Relaxed point defects in CaRh4Ge6 (I-42m)

Each is one defect in a periodic cell, named by the atoms that it adds and removes. Nearby atoms may have rearranged, and its site needn't be the most stable one. Unless it was free, the lattice is the bulk crystal's, which may come from another functional.

One Ge vacancy (Ca5Ge29Rh20), relaxed in r2SCAN:
54
Lattice="-6.5488 6.5488 0 6.5488 0 -8.9762 -3.2744 -3.2744 -13.4644" pbc="T T T"
Rh 1.098 -1.202 -21.621
Rh -1.216 1.193 -21.637
Ge 2.148 -2.152 -19.736
Ge -2.177 2.167 -19.715
Rh -4.468 2.091 -18.701
Ge -0.002 -3.269 -17.95
Ca 0.023 0.046 -17.916
Rh 2.116 -2.122 -17.181
Rh -2.121 2.099 -17.162
Ge -2.105 -2.103 -16.145
Ge -4.424 2.12 -16.14
Ge -2.165 4.369 -16.148
Ge 1.175 -1.146 -15.226
Ge -1.281 1.072 -15.151
Rh -1.05 -1.164 -14.265
Rh -5.511 1.149 -14.272
Rh 1.209 1.151 -14.272
Ca -3.281 -3.193 -13.469
Ge 0.037 3.262 -13.472
Ge 3.281 -0.019 -13.441
Ca -3.283 3.152 -13.424
Ge -6.544 3.276 -13.426
Rh 1.196 -1.148 -12.659
Rh -1.042 1.171 -12.638
Ge -1.3 -1.07 -11.768
Ge -5.275 1.05 -11.754
Ge 1.2 1.158 -11.705
Ge -1.151 5.393 -11.663
Ge -2.109 2.112 -10.755
Ge -4.409 4.406 -10.745
Rh -4.415 2.116 -9.756
Rh 2.119 2.171 -9.775
Rh -2.105 -2.096 -9.739
Rh -2.122 4.42 -9.716
Ca 0.004 -0.001 -9.095
Ge -3.272 0 -8.964
Ge 3.245 0.02 -8.971
Ge -6.558 3.266 -8.995
Ge 0.01 3.289 -8.963
Rh -2.068 2.074 -8.207
Rh -4.478 4.468 -8.207
Ge -4.368 2.182 -7.191
Ge 2.151 2.193 -7.186
Ge -2.195 4.368 -7.171
Ge -1.083 1.076 -6.267
Ge -5.47 5.471 -6.277
Rh -1.2 -1.213 -5.225
Rh 1.2 1.204 -5.239
Ge -0.003 3.267 -4.486
Ca -3.262 3.255 -4.37
Rh -1.136 1.136 -3.697
Rh -5.414 5.428 -3.717
Ge -4.469 4.466 -1.755
Ge -1.942 2.188 -1.68
